Relaxed point defects in Mg3CdTe4 (P-4m2)

Each is one defect in a periodic cell, named by the atoms that it adds and removes. Nearby atoms may have rearranged, and its site needn't be the most stable one. Unless it was free, the lattice is the bulk crystal's, which may come from another functional.

In in place of one Mg atom (Cd12InMg35Te48, charge +1), relaxed in r2SCAN+rVV10:
96
Lattice="-9.1421 0 12.8945 -4.571 9.1421 -12.8945 -4.571 -9.1421 -12.8945" pbc="T T T"
Te -11.428 -0.006 -21.007
Cd -9.196 0.003 -19.303
Te -9.132 -2.293 -17.68
Te -9.129 2.284 -17.664
Mg -11.423 -2.286 -16.09
Mg -6.853 -2.286 -16.083
Mg -11.428 2.285 -16.087
Mg -6.849 2.285 -16.066
Te -6.85 -4.579 -14.487
Te -15.996 0.001 -14.505
Te -11.424 0.004 -14.487
Te -6.85 -0.006 -14.487
Te -6.85 4.575 -14.487
Mg -9.145 -4.569 -12.895
Mg -13.718 -0.054 -12.925
Mg -9.134 -0.004 -12.891
Mg -9.134 4.574 -12.892
Te -4.576 -6.855 -11.309
Te -13.707 -2.293 -11.292
Te -9.141 -2.287 -11.296
Te -4.574 -2.281 -11.289
Te -13.699 2.284 -11.309
Te -9.15 2.285 -11.298
Te -4.569 2.285 -11.285
Te -4.575 6.852 -11.289
Mg -6.89 -6.855 -9.66
Mg -15.996 -2.322 -9.733
Mg -11.418 -2.296 -9.697
Mg -6.865 -2.273 -9.696
In -15.993 2.283 -9.68
Mg -11.389 2.286 -9.657
Mg -6.859 2.287 -9.697
Mg -6.865 6.846 -9.696
Te -11.421 -4.574 -8.11
Te -6.857 -4.563 -8.112
Te -15.995 -0.021 -8.081
Te -11.418 -0.008 -8.112
Te -6.857 0.004 -8.11
Te -11.419 4.579 -8.111
Te -6.857 4.569 -8.109
Cd -13.705 -4.58 -6.452
Cd -9.146 -4.569 -6.439
Cd -4.625 -4.578 -6.409
Cd -13.651 0.006 -6.41
Cd -9.13 0.001 -6.436
Cd -4.577 0.007 -6.447
Cd -13.652 4.561 -6.409
Cd -9.131 4.568 -6.436
Cd -4.577 4.56 -6.447
Cd -9.146 9.138 -6.44
Te -13.712 -6.858 -4.785
Te -9.13 -6.858 -4.785
Te -13.719 -2.292 -4.788
Te -9.134 -2.286 -4.781
Te -4.562 -2.282 -4.786
Te -13.712 2.283 -4.767
Te -9.141 2.285 -4.779
Te -4.57 2.284 -4.781
Te -13.719 6.859 -4.788
Te -9.136 6.855 -4.781
Mg -11.421 -6.857 -3.215
Mg -11.423 -2.274 -3.206
Mg -6.852 -2.286 -3.195
Mg -2.282 -2.285 -3.188
Mg -11.414 2.285 -3.183
Mg -6.855 2.285 -3.193
Mg -2.284 2.285 -3.203
Mg -11.423 6.846 -3.205
Te -11.424 -4.572 -1.612
Te -6.853 -4.577 -1.593
Te -11.425 -0.004 -1.594
Te -6.854 -0.003 -1.6
Te -2.28 0.007 -1.593
Te -11.426 4.574 -1.595
Te -6.854 4.572 -1.6
Mg -13.699 -4.518 -0.03
Mg -9.147 -4.52 -0.031
Mg -13.706 0.01 0.003
Mg -9.137 0.009 -0.002
Mg -4.574 -0.003 -0.001
Mg -13.706 4.561 0.003
Mg -9.138 4.56 -0.003
Mg -13.7 9.092 -0.028
Te -9.135 -2.282 1.602
Te -4.57 -2.285 1.599
Te -9.141 2.284 1.605
Te -4.56 2.285 1.596
Mg -11.424 -2.254 3.162
Mg -6.847 -2.274 3.198
Mg -11.425 2.284 3.2
Mg -6.853 2.286 3.195
Te -11.423 -4.555 4.812
Te -11.427 -0.009 4.79
Te -6.85 0.003 4.784
Te -11.428 4.577 4.79
Cd -9.133 0.005 6.443

In in place of one Mg atom (Cd12InMg35Te48, charge -1), relaxed in r2SCAN+rVV10:
96
Lattice="-9.1421 0 12.8945 -4.571 9.1421 -12.8945 -4.571 -9.1421 -12.8945" pbc="T T T"
Te -11.439 0.002 -20.995
Cd -9.189 0.002 -19.269
Te -9.182 -2.319 -17.652
Te -9.149 2.33 -17.685
Mg -11.453 -2.295 -16.069
Mg -6.87 -2.274 -16.11
Mg -11.416 2.299 -16.1
Mg -6.854 2.28 -16.118
Te -6.889 -4.557 -14.524
Te -16.012 0.008 -14.532
Te -11.423 0.001 -14.509
Te -6.85 0.002 -14.5
Te -6.859 4.564 -14.505
Mg -4.599 -9.102 -12.885
Mg -9.151 -4.569 -12.892
Mg -4.6 -4.526 -12.918
Mg -9.142 0.008 -12.907
Mg -13.708 0.054 -12.887
Mg -9.14 4.575 -12.9
Mg -4.586 4.575 -12.891
Te -4.77 -6.764 -11.345
Te -13.708 -2.289 -11.286
Te -9.146 -2.277 -11.3
Te -4.557 -2.271 -11.284
Te -9.099 2.288 -11.299
Te -4.563 2.284 -11.298
Te -13.544 2.383 -11.337
Te -4.599 6.842 -11.282
In -16.014 0.736 -10.783
Mg -6.936 -6.835 -9.671
Mg -11.435 -2.282 -9.699
Mg -6.853 -2.3 -9.708
Mg -11.371 2.314 -9.675
Mg -6.836 2.29 -9.691
Mg -6.873 6.857 -9.69
Mg -16.012 -2.318 -9.635
Te -11.435 -4.563 -8.099
Te -6.85 -4.555 -8.088
Te -11.428 0.005 -8.108
Te -6.851 -0.004 -8.117
Te -11.443 4.589 -8.083
Te -6.865 4.571 -8.098
Te -16.004 -0.109 -7.92
Cd -4.412 -4.58 -6.58
Cd -13.88 4.565 -6.575
Cd -9.138 0.005 -6.457
Cd -4.557 -0.025 -6.455
Cd -13.724 -4.577 -6.438
Cd -9.132 -4.557 -6.449
Cd -13.671 0.001 -6.376
Cd -9.163 4.582 -6.44
Cd -4.58 4.555 -6.433
Te -9.142 -6.844 -4.786
Te -9.138 -2.272 -4.782
Te -4.558 -2.33 -4.834
Te -13.702 2.328 -4.79
Te -9.145 2.288 -4.784
Te -4.583 2.259 -4.785
Te -13.734 6.806 -4.819
Te -9.153 6.863 -4.774
Te -13.689 -2.315 -4.75
Mg -11.434 -6.848 -3.212
Mg -11.408 -2.291 -3.176
Mg -6.824 -2.28 -3.237
Mg -2.294 -2.297 -3.226
Mg -11.438 2.308 -3.2
Mg -6.865 2.281 -3.195
Mg -2.299 2.278 -3.194
Mg -11.462 6.863 -3.22
Te -11.424 -4.576 -1.589
Te -6.837 -4.545 -1.629
Te -11.429 0.014 -1.605
Te -6.866 -0.01 -1.607
Te -2.306 -0.024 -1.623
Te -11.436 4.589 -1.594
Te -6.875 4.558 -1.588
Mg -9.114 -4.523 -0.019
Mg -13.71 -0.007 0.006
Mg -9.15 -0.002 0.004
Mg -4.578 0.002 -0.009
Mg -9.157 4.578 0.015
Te -9.163 -2.264 1.613
Te -4.583 -2.28 1.598
Te -9.169 2.284 1.602
Te -4.635 2.284 1.596
Mg -6.871 -2.293 3.196
Mg -11.438 2.214 3.212
Mg -6.896 2.292 3.209
Mg -11.429 -2.467 3.274
Te -11.43 -4.89 4.567
Te -11.427 -0.084 4.767
Te -6.872 0.001 4.79
Te -11.438 4.496 4.796
Cd -9.164 -0.026 6.457
Cd -4.585 0.005 6.454
Te -9.158 2.273 8.107

In in place of one Mg atom (Cd6InMg17Te24, charge -1), relaxed in HSE06:
48
Lattice="-9.1421 4.571 0 -9.1421 -9.1421 0 4.571 0 12.8945" pbc="T T T"
Mg -9.182 -9.074 0.007
Mg -13.696 -4.473 0.007
Mg -9.145 0.023 0.029
Mg -4.567 0.043 0.032
Te -9.342 -6.754 1.548
Te -13.556 -2.156 1.565
Te -9.089 -2.247 1.625
Te -4.566 -2.233 1.624
Te -9.161 2.305 1.617
Te -4.62 2.334 1.612
In -16.016 -3.829 2.146
Mg -11.503 -6.801 3.23
Mg -2.289 -2.269 3.216
Mg -11.37 -2.246 3.219
Mg -6.832 -2.429 3.28
Mg -6.884 2.232 3.282
Te -6.847 -4.808 4.622
Te -11.412 -4.524 4.823
Te -6.853 -0.089 4.81
Te -11.432 0.037 4.818
Te -2.285 0.031 4.799
Te -15.978 -4.735 5.019
Cd -8.995 -4.545 6.343
Cd -4.707 -4.539 6.345
Cd -13.641 -4.544 6.544
Cd -9.145 0.013 6.462
Cd -4.566 0.01 6.468
Cd -0.04 0.015 6.522
Te -9.138 -6.801 8.122
Te -4.562 -6.785 8.128
Te -9.137 -2.29 8.096
Te -4.571 -2.293 8.108
Te -0.033 -2.293 8.168
Te -4.523 2.276 8.167
Mg -6.851 -6.834 9.69
Mg -2.317 -2.282 9.735
Mg -11.418 -2.242 9.683
Mg -6.862 -2.247 9.677
Mg -6.849 2.312 9.685
Mg -2.244 2.311 9.738
Te -2.284 -4.556 11.329
Te -11.443 -4.516 11.275
Te -6.867 -4.532 11.259
Te -6.827 0.036 11.279
Te -2.281 0.016 11.324
Te 2.257 0.015 11.278
Mg -4.606 -4.501 12.887
Mg 0.036 -4.487 12.885

Mn in place of one Mg atom (Cd6Mg17MnTe24, charge +3, atomic moments summing to 2.5 μB), relaxed in r2SCAN+rVV10:
48
Lattice="-9.1421 4.571 0 -9.1421 -9.1421 0 4.571 0 12.8945" pbc="T T T"
Mg -13.749 -4.599 0.008
Te -9.197 -2.294 1.608
Te -4.59 -2.29 1.602
Te -9.134 2.277 1.608
Te -4.524 2.278 1.609
Te -9.039 -6.858 1.653
Te -13.826 -2.269 1.669
Mg -6.883 -2.264 3.134
Mg -6.832 2.278 3.131
Mg -11.404 -6.873 3.222
Mn -6.869 -6.857 3.205
Mg -11.449 -2.269 3.236
Mg -2.287 -2.286 3.164
Te -6.869 -4.67 4.737
Te -15.987 -4.472 4.735
Te -11.447 -4.574 4.779
Te -11.434 0.017 4.79
Te -6.846 0.006 4.782
Te -2.253 -0.015 4.783
Cd -9.127 0.009 6.436
Cd -4.558 0.005 6.428
Cd -9.178 -4.601 6.451
Cd -4.533 -4.591 6.455
Cd -13.698 -4.543 6.476
Cd -0.029 0.023 6.481
Te -9.129 -6.852 8.122
Te -4.601 -6.847 8.125
Te -9.113 -2.297 8.068
Te -4.589 -2.287 8.081
Te 0.05 -2.274 8.09
Te -4.592 2.292 8.084
Mg -11.399 -2.29 9.662
Mg -6.85 -2.303 9.723
Mg -2.271 -2.275 9.665
Mg -2.3 2.294 9.704
Mg -6.862 -6.846 9.766
Mg -6.842 2.284 9.759
Te -2.295 -4.571 11.238
Te -11.424 -4.554 11.275
Te -6.883 -0.025 11.312
Te -2.309 -0.001 11.269
Te 2.295 0.007 11.333
Te -6.863 -4.56 11.353
Mg -4.529 -4.544 12.879
Mg -0.052 -4.532 12.871
Mg -4.578 -0.004 12.89
Mg -0.022 -0.009 12.883
Mg -4.531 4.529 12.884

Mn in place of one Mg atom (Cd6Mg17MnTe24, charge +1, atomic moments summing to 3.8 μB), relaxed in r2SCAN+rVV10:
48
Lattice="-9.1421 4.571 0 -9.1421 -9.1421 0 4.571 0 12.8945" pbc="T T T"
Mg -18.232 -4.563 0.022
Te -9.068 -6.79 1.636
Te -13.8 -2.3 1.624
Te -9.194 -2.261 1.597
Te -4.587 -2.301 1.605
Te -9.124 2.303 1.619
Te -4.524 2.272 1.594
Mg -11.398 -6.855 3.224
Mn -6.861 -6.859 3.206
Mg -11.466 -2.286 3.209
Mg -6.893 -2.287 3.155
Mg -2.291 -2.276 3.187
Mg -6.814 2.293 3.177
Te -6.918 -4.626 4.749
Te -11.443 -4.566 4.798
Te -15.968 -4.502 4.768
Te -11.451 0.009 4.777
Te -6.861 -0.001 4.773
Te -2.261 -0.001 4.788
Cd -4.584 -4.621 6.425
Cd -9.146 0.015 6.427
Cd -4.57 -0.007 6.418
Cd 0.016 0.026 6.449
Cd -13.696 -4.6 6.49
Cd -9.174 -4.58 6.482
Te -9.137 -6.856 8.138
Te -4.59 -6.864 8.121
Te -9.136 -2.271 8.093
Te -4.598 -2.306 8.063
Te 0.026 -2.271 8.094
Te -4.581 2.258 8.121
Mg -2.287 -2.286 9.645
Mg -6.858 -6.862 9.731
Mg -11.417 -2.291 9.683
Mg -6.852 -2.284 9.694
Mg -6.857 2.285 9.728
Mg -2.293 2.272 9.707
Te -11.414 -4.57 11.286
Te -6.85 -4.564 11.304
Te -2.285 -4.562 11.255
Te -6.871 -0.011 11.31
Te -2.29 -0.021 11.283
Te 2.314 0.006 11.338
Mg -9.135 -4.59 12.887
Mg -0.029 -4.573 12.887
Mg -4.547 -4.518 12.864
Mg -4.57 0.023 12.888
Mg -0.004 -0.022 12.889

Mn in place of one Mg atom (Cd6Mg17MnTe24, charge -1, atomic moments summing to 3.9 μB), relaxed in r2SCAN+rVV10:
48
Lattice="-9.1421 4.571 0 -9.1421 -9.1421 0 4.571 0 12.8945" pbc="T T T"
Mg -9.135 -9.125 0.021
Mg -13.719 -4.569 0.007
Mg -9.145 -4.578 0.023
Mg -4.583 -4.567 0.007
Mg -9.137 -0.003 0.018
Mg -4.575 0.003 0.005
Te -9.127 -6.853 1.615
Te -13.705 -2.283 1.576
Te -9.148 -2.285 1.618
Te -4.579 -2.28 1.607
Te -9.14 2.286 1.61
Te -4.57 2.283 1.606
Mn -6.812 -6.864 3.108
Mg -11.414 -6.84 3.211
Mg -11.449 -2.296 3.21
Mg -6.86 -2.32 3.226
Mg -2.29 -2.278 3.209
Mg -6.853 2.316 3.224
Te -6.857 -4.671 4.683
Te -16.011 -4.485 4.694
Te -11.43 -4.569 4.814
Te -11.444 0.004 4.791
Te -6.866 -0.002 4.779
Te -2.275 0.006 4.794
Cd -13.785 -4.572 6.419
Cd -9.069 -4.563 6.433
Cd -4.646 -4.583 6.419
Cd -4.572 0.001 6.439
Cd 0.063 -0.003 6.445
Cd -9.153 -0.001 6.453
Te -9.138 -6.854 8.12
Te -4.575 -6.856 8.115
Te -9.132 -2.263 8.126
Te -4.579 -2.287 8.1
Te 0.009 -2.305 8.126
Te -4.578 2.279 8.112
Mg -6.86 -6.853 9.697
Mg -11.427 -2.275 9.689
Mg -6.853 -2.276 9.703
Mg -2.289 -2.29 9.681
Mg -6.854 2.279 9.707
Mg -2.283 2.285 9.688
Te -11.432 -4.568 11.29
Te -6.854 -4.567 11.304
Te -2.301 -4.563 11.299
Te -6.851 0.001 11.318
Te -2.29 -0.006 11.296
Te 2.29 -0.001 11.307

Mn in place of one Mg atom (Cd6Mg17MnTe24, atomic moments summing to 4.5 μB), relaxed in r2SCAN+rVV10:
48
Lattice="-9.1421 4.571 0 -9.1421 -9.1421 0 4.571 0 12.8945" pbc="T T T"
Mg -18.27 -4.565 0.009
Mg -13.719 -4.565 0.007
Mg -9.127 -4.57 0.001
Mg -9.14 0.001 -0.001
Te -9.111 -6.851 1.621
Te -13.751 -2.28 1.619
Te -9.164 -2.284 1.6
Te -4.578 -2.284 1.599
Te -9.141 2.285 1.602
Te -4.558 2.286 1.601
Mg -11.414 -6.854 3.204
Mn -6.86 -6.856 3.195
Mg -11.448 -2.283 3.204
Mg -6.871 -2.295 3.189
Mg -2.289 -2.28 3.197
Mg -6.849 2.295 3.194
Te -11.434 -4.569 4.792
Te -6.86 -4.602 4.759
Te -15.998 -4.538 4.762
Te -11.429 0.006 4.787
Te -6.86 -0.002 4.775
Te -2.282 0.001 4.791
Cd -13.725 -4.568 6.446
Cd -9.138 -4.583 6.439
Cd -4.582 -4.585 6.434
Cd -9.139 0.001 6.443
Cd -4.579 -0.003 6.437
Cd 0.01 0.01 6.444
Te -9.139 -6.856 8.124
Te -4.574 -6.857 8.119
Te -9.125 -2.29 8.102
Te -4.577 -2.293 8.097
Te 0.013 -2.281 8.106
Te -4.584 2.283 8.106
Mg -6.856 -6.853 9.712
Mg -11.416 -2.288 9.681
Mg -6.849 -2.288 9.699
Mg -2.286 -2.283 9.673
Mg -6.856 2.289 9.709
Mg -2.297 2.286 9.69
Te -11.424 -4.57 11.289
Te -6.853 -4.568 11.312
Te -2.283 -4.569 11.277
Te -6.859 -0.004 11.301
Te -2.288 -0.003 11.286
Te 2.293 0.003 11.31
Mg -0.01 -4.568 12.893
Mg -0.006 0.003 12.892

Mn in place of one Mg atom (Cd6Mg17MnTe24, charge +2, atomic moments summing to 3.2 μB), loosely relaxed in r2SCAN+rVV10:
48
Lattice="-9.1421 4.571 0 -9.1421 -9.1421 0 4.571 0 12.8945" pbc="T T T"
Mg -9.136 -0.005 -0.001
Te -13.844 -2.25 1.614
Te -9.204 -2.293 1.612
Te -4.586 -2.288 1.602
Te -9.125 2.283 1.616
Te -4.503 2.294 1.616
Te -9.009 -6.856 1.651
Mg -6.885 -2.295 3.137
Mg -6.818 2.302 3.147
Mg -11.372 -6.878 3.237
Mn -6.84 -6.865 3.216
Mg -11.483 -2.266 3.213
Mg -2.29 -2.278 3.178
Te -6.889 -4.687 4.77
Te -11.449 -4.563 4.774
Te -16.009 -4.452 4.785
Te -11.453 0.015 4.779
Te -6.861 0.002 4.762
Te -2.263 -0.015 4.795
Cd -9.14 0.009 6.416
Cd -4.579 0.002 6.407
Cd -13.679 -4.553 6.49
Cd -9.189 -4.609 6.478
Cd -4.543 -4.591 6.466
Cd -0.031 0.012 6.496
Te -4.597 -6.852 8.135
Te -9.117 -2.289 8.068
Te -4.603 -2.282 8.074
Te 0.022 -2.29 8.099
Te -4.602 2.279 8.085
Te -9.148 -6.859 8.151
Mg -11.396 -2.291 9.666
Mg -6.852 -2.296 9.713
Mg -2.29 -2.272 9.651
Mg -6.856 2.29 9.73
Mg -2.32 2.273 9.7
Mg -6.867 -6.852 9.759
Te -2.284 -4.565 11.233
Te -11.413 -4.567 11.265
Te -6.847 -4.564 11.342
Te -6.853 -0.011 11.3
Te -2.296 -0.01 11.284
Te 2.3 0.006 11.339
Mg -0.021 -4.522 12.839
Mg -9.156 -4.59 12.886
Mg -4.515 -4.536 12.869
Mg -0.016 -0.001 12.893
Mg -4.52 4.526 12.875

Mn in place of one Mg atom (Cd6Mg17MnTe24, charge -3, atomic moments summing to 2.9 μB), relaxed in r2SCAN+rVV10:
48
Lattice="-9.1421 4.571 0 -9.1421 -9.1421 0 4.571 0 12.8945" pbc="T T T"
Mg -9.146 -9.131 0.003
Mg -13.708 -4.57 0.027
Mg -9.181 -4.584 0.044
Mg -4.594 -4.588 0.027
Mg -9.13 0.004 0.007
Mg -4.538 -0.012 0.022
Te -9.198 -6.875 1.58
Te -13.675 -2.292 1.58
Te -9.146 -2.264 1.603
Te -4.56 -2.287 1.616
Te -9.147 2.282 1.599
Te -4.571 2.263 1.607
Mn -6.867 -6.846 2.934
Mg -11.432 -6.825 3.239
Mg -11.432 -2.291 3.23
Mg -6.861 -2.282 3.211
Mg -2.276 -2.284 3.241
Mg -6.86 2.306 3.22
Te -6.88 -4.701 4.468
Te -15.955 -4.411 4.481
Te -11.429 -4.556 4.813
Te -11.455 0.005 4.803
Te -6.851 0.009 4.818
Te -2.266 0.013 4.79
Cd -13.856 -4.609 6.392
Cd -8.988 -4.555 6.383
Cd -4.788 -4.565 6.432
Cd 0.209 -0.055 6.392
Cd -9.181 -0.005 6.482
Cd -4.521 0.02 6.494
Te -9.133 -6.861 8.11
Te -4.57 -6.896 8.141
Te -9.139 -2.262 8.168
Te -0.016 -2.337 8.192
Te -4.566 -2.23 8.183
Te -4.569 2.271 8.187
Mg -6.861 -6.852 9.675
Mg -11.447 -2.273 9.707
Mg -6.854 -2.245 9.726
Mg -6.864 2.253 9.721
Mg -2.245 2.283 9.7
Mg -2.292 -2.288 9.75
Te -11.418 -4.569 11.314
Te -6.868 -4.561 11.296
Te -2.327 -4.573 11.345
Te -2.255 0.009 11.34
Te 2.285 -0.007 11.292
Te -6.861 0.013 11.355

Mn in place of one Mg atom (Cd6Mg17MnTe24, charge -2, atomic moments summing to 3.4 μB), relaxed in r2SCAN+rVV10:
48
Lattice="-9.1421 4.571 0 -9.1421 -9.1421 0 4.571 0 12.8945" pbc="T T T"
Mg -9.136 -9.134 0.009
Mg -13.728 -4.555 0.011
Mg -9.168 -4.565 0.023
Mg -4.595 -4.577 0.019
Mg -9.124 0.002 0.019
Mg -4.548 -0.002 0.023
Te -9.198 -6.853 1.577
Te -13.694 -2.279 1.589
Te -9.136 -2.273 1.621
Te -4.575 -2.286 1.617
Te -9.141 2.287 1.61
Te -4.572 2.288 1.602
Mn -6.887 -6.84 2.967
Mg -11.432 -6.835 3.239
Mg -11.439 -2.303 3.225
Mg -6.858 -2.312 3.242
Mg -2.288 -2.28 3.223
Mg -6.851 2.34 3.225
Te -6.854 -4.691 4.637
Te -15.964 -4.402 4.556
Te -11.427 -4.563 4.824
Te -11.448 -0.001 4.795
Te -6.858 0.015 4.79
Te -2.264 0.004 4.791
Cd -13.84 -4.616 6.423
Cd -9.05 -4.569 6.422
Cd -4.678 -4.556 6.441
Cd 0.17 -0.044 6.406
Cd -9.161 -0.009 6.466
Cd -4.543 0.007 6.453
Te -9.131 -6.86 8.105
Te -4.581 -6.857 8.106
Te -9.135 -2.27 8.138
Te -4.572 -2.249 8.14
Te 0.003 -2.34 8.16
Te -4.573 2.232 8.168
Mg -6.857 -6.847 9.681
Mg -11.449 -2.266 9.684
Mg -6.856 -2.26 9.711
Mg -2.281 -2.293 9.711
Mg -6.86 2.246 9.722
Mg -2.259 2.271 9.691
Te -11.433 -4.566 11.285
Te -6.871 -4.56 11.299
Te -2.315 -4.572 11.319
Te -2.26 -0.006 11.323
Te 2.29 -0.007 11.297
Te -6.857 -0.007 11.353

Mn in place of one Mg atom (Cd6Mg17MnTe24, charge +1, atomic moments summing to 3.9 μB), relaxed in HSE06:
48
Lattice="-9.1421 4.571 0 -9.1421 -9.1421 0 4.571 0 12.8945" pbc="T T T"
Mg -18.239 -4.567 0.018
Te -9.096 -6.799 1.614
Te -13.772 -2.296 1.599
Te -9.185 -2.261 1.592
Te -4.585 -2.299 1.597
Te -9.124 2.302 1.612
Te -4.532 2.274 1.589
Mg -6.887 -2.276 3.15
Mg -11.403 -6.858 3.212
Mn -6.853 -6.866 3.198
Mg -11.46 -2.282 3.193
Mg -2.29 -2.275 3.176
Mg -6.817 2.285 3.17
Te -11.442 -4.564 4.786
Te -6.915 -4.593 4.752
Te -15.974 -4.534 4.769
Te -11.452 0.008 4.768
Te -6.86 0.003 4.768
Te -2.263 0.001 4.781
Cd -4.58 -4.615 6.432
Cd -9.146 0.016 6.429
Cd -4.57 -0.007 6.42
Cd -13.7 -4.602 6.488
Cd -9.168 -4.576 6.484
Cd 0.017 0.019 6.452
Te -9.136 -6.856 8.141
Te -4.589 -6.866 8.123
Te -9.147 -2.269 8.107
Te -4.598 -2.301 8.08
Te 0.019 -2.274 8.109
Te -4.575 2.259 8.131
Mg -6.856 -6.862 9.739
Mg -11.422 -2.29 9.7
Mg -6.857 -2.284 9.705
Mg -2.288 -2.288 9.661
Mg -6.856 2.283 9.731
Mg -2.288 2.271 9.718
Te -11.415 -4.571 11.293
Te -6.852 -4.565 11.305
Te -2.288 -4.563 11.267
Te -6.868 -0.008 11.309
Te -2.29 -0.02 11.291
Te 2.311 0.002 11.334
Mg -9.132 -4.588 12.889
Mg -0.022 -4.571 12.884
Mg -4.551 -4.519 12.868
Mg -4.572 0.022 12.888
Mg -0.002 -0.021 12.889

Mn in place of one Mg atom (Cd6Mg17MnTe24, atomic moments summing to 4.5 μB), relaxed in HSE06:
48
Lattice="-9.1421 4.571 0 -9.1421 -9.1421 0 4.571 0 12.8945" pbc="T T T"
Mg -18.274 -4.567 0.005
Mg -13.715 -4.567 0.005
Mg -9.133 -4.57 0
Mg -9.142 0 -0.001
Te -9.126 -6.854 1.607
Te -13.736 -2.282 1.605
Te -9.156 -2.286 1.596
Te -4.577 -2.285 1.595
Te -9.143 2.286 1.595
Te -4.565 2.287 1.597
Mg -11.42 -6.853 3.193
Mn -6.86 -6.858 3.183
Mg -11.442 -2.284 3.192
Mg -6.867 -2.291 3.183
Mg -2.289 -2.282 3.187
Mg -6.854 2.293 3.184
Te -16 -4.552 4.762
Te -11.431 -4.569 4.782
Te -6.861 -4.592 4.76
Te -11.428 0.002 4.778
Te -6.858 0.001 4.767
Te -2.282 0.002 4.779
Cd -13.722 -4.57 6.446
Cd -9.14 -4.577 6.442
Cd -4.578 -4.58 6.437
Cd -9.14 0.001 6.443
Cd -4.576 -0.002 6.438
Cd 0.007 0.007 6.444
Te -9.139 -6.855 8.126
Te -4.573 -6.857 8.124
Te -9.132 -2.287 8.115
Te -4.574 -2.289 8.111
Te 0.008 -2.283 8.117
Te -4.578 2.284 8.117
Mg -6.855 -6.853 9.716
Mg -11.42 -2.287 9.696
Mg -6.851 -2.287 9.707
Mg -2.285 -2.283 9.69
Mg -6.857 2.288 9.714
Mg -2.292 2.286 9.7
Te -11.424 -4.57 11.297
Te -6.854 -4.568 11.31
Te -2.285 -4.569 11.288
Te -6.859 -0.002 11.304
Te -2.288 -0.002 11.295
Te 2.291 0.002 11.31
Mg -0.007 -4.569 12.892
Mg -0.004 0.002 12.893

Mn in place of one Mg atom (Cd6Mg17MnTe24, charge -1, atomic moments summing to 4 μB), relaxed in HSE06:
48
Lattice="-9.1421 4.571 0 -9.1421 -9.1421 0 4.571 0 12.8945" pbc="T T T"
Mg -9.139 -9.129 0.017
Mg -9.154 -4.576 0.024
Mg -9.135 -0.004 0.023
Te -13.676 -2.281 1.548
Te -9.141 -6.856 1.61
Te -9.146 -2.286 1.618
Te -4.577 -2.278 1.597
Te -9.143 2.288 1.605
Te -4.573 2.28 1.594
Mn -6.791 -6.867 3.081
Mg -11.426 -6.841 3.203
Mg -11.441 -2.299 3.205
Mg -6.856 -2.307 3.205
Mg -2.293 -2.276 3.197
Mg -6.852 2.306 3.199
Te -6.857 -4.65 4.684
Te -16.007 -4.507 4.69
Te -11.431 -4.571 4.798
Te -11.444 0.003 4.773
Te -6.867 0 4.768
Te -2.279 0.007 4.776
Cd -13.77 -4.571 6.419
Cd -4.631 -4.582 6.424
Cd -4.57 0.004 6.438
Cd -9.086 -4.555 6.457
Cd -9.16 -0.001 6.461
Cd 0.052 -0.009 6.462
Te -9.134 -6.853 8.128
Te -4.578 -6.86 8.122
Te -9.136 -2.253 8.147
Te -4.579 -2.29 8.113
Te 0.007 -2.315 8.145
Te -4.577 2.288 8.122
Mg -6.864 -6.854 9.708
Mg -11.428 -2.27 9.703
Mg -6.858 -2.273 9.716
Mg -2.286 -2.295 9.699
Mg -6.858 2.276 9.717
Mg -2.275 2.284 9.699
Te -11.441 -4.566 11.295
Te -6.854 -4.566 11.308
Te -2.312 -4.565 11.316
Te -6.84 0.003 11.326
Te -2.295 -0.007 11.304
Te 2.293 -0.004 11.311
Mg -9.151 -4.58 12.888
Mg -0.009 -4.555 12.886
Mg -0.002 0.002 12.892

Mn in place of one Mg atom (Cd6Mg17MnTe24, charge -3, atomic moments summing to 3.1 μB), relaxed in HSE06:
48
Lattice="-9.1421 4.571 0 -9.1421 -9.1421 0 4.571 0 12.8945" pbc="T T T"
Mg -13.7 -4.58 0.021
Mg -9.188 -4.576 0.04
Mg -4.589 -4.579 0.02
Mg -9.132 0.008 0.006
Mg -4.533 -0.012 0.021
Te -9.215 -6.875 1.566
Te -13.658 -2.292 1.564
Te -9.15 -2.259 1.595
Te -4.555 -2.284 1.612
Te -9.15 2.289 1.592
Te -4.566 2.262 1.601
Mn -6.866 -6.849 2.955
Mg -11.436 -6.826 3.233
Mg -11.426 -2.292 3.225
Mg -6.864 -2.258 3.184
Mg -2.274 -2.284 3.233
Mg -6.858 2.29 3.194
Te -6.898 -4.648 4.48
Te -15.94 -4.457 4.499
Te -11.431 -4.559 4.796
Te -11.449 0.002 4.785
Te -6.854 0.013 4.809
Te -2.271 0.014 4.773
Cd -13.827 -4.607 6.403
Cd -9.016 -4.558 6.398
Cd -4.773 -4.576 6.45
Cd 0.191 -0.051 6.408
Cd -9.187 -0.008 6.482
Cd -4.52 0.021 6.493
Te -9.128 -6.854 8.118
Te -4.57 -6.918 8.155
Te -9.142 -2.27 8.172
Te -0.02 -2.342 8.2
Te -4.566 -2.227 8.191
Te -4.567 2.281 8.187
Mg -6.86 -6.857 9.68
Mg -11.448 -2.281 9.717
Mg -6.857 -2.24 9.729
Mg -6.863 2.253 9.72
Mg -2.241 2.286 9.705
Mg -2.295 -2.287 9.764
Te -11.416 -4.572 11.326
Te -6.867 -4.562 11.291
Te 2.284 -0.013 11.292
Te -2.33 -4.577 11.357
Te -6.858 0.02 11.357
Te -2.253 0.014 11.351
Mg -4.58 -9.136 12.888
